Relaxed structures from a DFT study of the hcp Ru(0001) / 4 atomic planes of rock-salt TaN(001) / hcp Ru(0001) junction

They can include metastable forms and reference structures, such as a clean host or a free molecule. Learned potentials proposed many of the starting structures, and made any amorphous part.

One of the parted halves (N40Ru75Ta40), relaxed in r2SCAN with the first 30 atoms held:
155
Lattice="9.7775 0 0 0.25 9.7727 0 0 0 42" pbc="T T F"
Ru 8.269 0.436 6.5
Ru 1.116 1.087 6.5
Ru 3.74 1.739 6.5
Ru 6.364 2.39 6.5
Ru 8.988 3.042 6.5
Ru 1.834 3.694 6.5
Ru 4.458 4.345 6.5
Ru 7.082 4.997 6.5
Ru 9.706 5.648 6.5
Ru 2.553 6.3 6.5
Ru 5.177 6.951 6.5
Ru 7.801 7.603 6.5
Ru 0.647 8.254 6.5
Ru 3.271 8.906 6.5
Ru 5.895 9.557 6.5
Ru 2.622 0.65 8.628
Ru 5.246 1.301 8.628
Ru 7.87 1.953 8.628
Ru 0.717 2.604 8.628
Ru 3.341 3.256 8.628
Ru 5.965 3.907 8.628
Ru 8.589 4.559 8.628
Ru 1.435 5.21 8.628
Ru 4.059 5.862 8.628
Ru 6.683 6.513 8.628
Ru 9.307 7.165 8.628
Ru 2.154 7.816 8.628
Ru 4.778 8.468 8.628
Ru 7.402 9.12 8.628
Ru 10.026 9.771 8.628
Ru 8.276 0.439 10.746
Ru 6.357 2.385 10.746
Ru 9.002 3.046 10.743
Ru 7.079 4.993 10.746
Ru 9.728 5.65 10.749
Ru 7.802 7.603 10.745
Ru 5.89 9.552 10.745
Ru 1.125 1.091 10.762
Ru 3.731 1.739 10.767
Ru 1.836 3.698 10.771
Ru 4.449 4.344 10.758
Ru 2.547 6.302 10.769
Ru 5.169 6.944 10.75
Ru 0.665 8.257 10.755
Ru 3.26 8.907 10.772
Ru 5.244 1.275 12.845
Ru 7.877 1.969 12.819
Ru 5.966 3.892 12.826
Ru 8.603 4.57 12.816
Ru 6.691 6.513 12.818
Ru 9.317 7.178 12.832
Ru 7.408 9.132 12.821
Ru 0.005 0.014 12.864
Ru 2.631 0.65 12.929
Ru 0.722 2.624 12.896
Ru 3.33 3.265 12.922
Ru 4.037 5.868 12.9
Ru 4.769 8.455 12.857
Ru 1.453 5.218 12.951
Ru 2.174 7.819 12.967
Ru 6.341 2.374 14.946
Ru 7.093 4.994 14.945
Ru 8.304 0.463 14.974
Ru 1.083 1.143 15.02
Ru 3.743 1.729 15.045
Ru 8.932 3.068 14.982
Ru 4.497 4.34 15.012
Ru 9.622 5.678 14.99
Ru 5.215 6.942 14.988
Ru 7.844 7.621 14.954
Ru 0.578 8.295 14.99
Ru 5.886 9.543 14.978
Ru 1.847 3.711 15.13
Ru 2.557 6.303 15.118
Ru 3.244 8.898 15.133
Ta 6.481 3.499 17.224
Ta 7.533 6.32 17.203
Ta 5.443 0.605 17.276
Ta 2.5 1.413 17.289
Ta 9.377 2.289 17.28
Ta 3.538 4.327 17.323
Ta 0.628 5.275 17.293
Ta 4.672 7.411 17.324
Ta 1.734 8.284 17.284
Ta 8.579 9.154 17.25
N 2.598 6.293 17.747
N 0.479 0.382 17.901
N 7.429 1.423 17.895
N 4.473 2.449 17.883
N 1.532 3.322 17.877
N 8.459 4.336 17.893
N 5.593 5.428 17.852
N 9.507 7.238 17.896
N 6.611 8.31 17.895
N 3.767 9.354 17.876
N 6.405 3.387 19.689
N 3.613 4.431 19.713
N 4.561 7.26 19.728
N 1.792 8.284 19.669
N 5.438 0.481 19.937
N 2.501 1.425 19.915
N 0.626 5.312 19.934
Ta 5.584 5.351 19.938
Ta 2.607 6.337 19.932
Ta 0.507 0.345 19.997
Ta 7.417 1.527 19.985
Ta 4.485 2.449 19.993
N 9.417 2.392 20.007
Ta 1.677 3.429 20.024
Ta 8.353 4.303 19.989
N 7.567 6.34 19.96
Ta 9.607 7.339 19.989
Ta 6.518 8.236 20.015
Ta 3.718 9.251 19.993
N 8.541 9.254 20.004
Ta 6.596 3.435 21.994
Ta 3.44 4.318 22.005
Ta 4.755 7.349 22.007
Ta 1.59 8.232 21.983
N 2.837 6.429 22.134
Ta 5.289 0.417 22.198
N 0.691 0.56 22.189
N 7.245 1.332 22.182
Ta 2.648 1.476 22.19
N 4.684 2.528 22.186
N 1.403 3.276 22.17
N 8.626 4.487 22.187
N 5.357 5.241 22.161
Ta 0.798 5.385 22.206
Ta 7.391 6.28 22.222
N 9.341 7.175 22.184
N 6.779 8.387 22.183
N 3.504 9.135 22.175
Ta 9.238 2.384 22.269
Ta 8.724 9.277 22.262
Ta 2.479 6.205 24.137
Ta 0.479 0.445 24.213
Ta 7.461 1.46 24.213
Ta 4.348 2.386 24.18
Ta 1.539 3.336 24.196
Ta 8.518 4.331 24.222
Ta 5.708 5.459 24.16
Ta 9.446 7.345 24.216
Ta 6.657 8.326 24.209
Ta 3.841 9.276 24.173
N 1.715 8.238 24.346
N 6.472 3.427 24.369
N 3.547 4.367 24.367
N 4.641 7.299 24.375
N 5.466 0.546 24.554
N 2.472 1.344 24.555
N 0.602 5.328 24.566
N 7.591 6.339 24.587
N 9.39 2.392 24.664
N 8.58 9.285 24.665

One of the parted halves (Ru75), relaxed in r2SCAN with the first 30 atoms held:
75
Lattice="9.7775 0 0 0.25 9.7727 0 0 0 42" pbc="T T F"
Ru 4.896 0.003 33.382
Ru 7.52 0.655 33.382
Ru 0.367 1.306 33.382
Ru 2.991 1.958 33.382
Ru 5.615 2.609 33.382
Ru 8.239 3.261 33.382
Ru 1.085 3.912 33.382
Ru 3.709 4.564 33.382
Ru 6.333 5.215 33.382
Ru 8.957 5.867 33.382
Ru 1.804 6.518 33.382
Ru 4.428 7.17 33.382
Ru 7.052 7.821 33.382
Ru 9.676 8.473 33.382
Ru 2.522 9.124 33.382
Ru 3.39 0.441 35.509
Ru 6.014 1.092 35.509
Ru 8.638 1.744 35.509
Ru 1.484 2.395 35.509
Ru 4.108 3.047 35.509
Ru 6.732 3.698 35.509
Ru 9.356 4.35 35.509
Ru 2.203 5.001 35.509
Ru 4.827 5.653 35.509
Ru 7.451 6.304 35.509
Ru 0.297 6.956 35.509
Ru 2.921 7.607 35.509
Ru 5.545 8.259 35.509
Ru 8.169 8.91 35.509
Ru 1.016 9.562 35.509
Ru 3.395 0.442 27.063
Ru 6.019 1.095 27.062
Ru 8.643 1.745 27.063
Ru 1.49 2.399 27.062
Ru 4.115 3.049 27.063
Ru 6.738 3.7 27.062
Ru 9.363 4.352 27.062
Ru 2.208 5.003 27.062
Ru 4.832 5.657 27.063
Ru 7.456 6.306 27.062
Ru 0.303 6.96 27.062
Ru 2.928 7.609 27.062
Ru 5.552 8.262 27.062
Ru 8.175 8.912 27.062
Ru 1.022 9.565 27.062
Ru 4.898 0.005 29.112
Ru 7.521 0.656 29.111
Ru 0.368 1.308 29.112
Ru 2.992 1.96 29.111
Ru 5.616 2.611 29.112
Ru 8.24 3.262 29.111
Ru 1.086 3.914 29.112
Ru 3.711 4.566 29.112
Ru 6.335 5.217 29.112
Ru 8.959 5.868 29.111
Ru 1.805 6.52 29.111
Ru 4.43 7.172 29.112
Ru 7.053 7.823 29.111
Ru 9.677 8.475 29.112
Ru 2.524 9.126 29.112
Ru 3.394 0.44 31.255
Ru 6.018 1.091 31.255
Ru 8.642 1.743 31.255
Ru 1.488 2.394 31.255
Ru 4.112 3.046 31.255
Ru 6.736 3.697 31.255
Ru 9.36 4.349 31.255
Ru 2.207 5 31.255
Ru 4.831 5.652 31.255
Ru 7.455 6.303 31.254
Ru 0.301 6.955 31.255
Ru 2.925 7.606 31.255
Ru 5.549 8.258 31.255
Ru 8.174 8.909 31.255
Ru 1.02 9.561 31.255
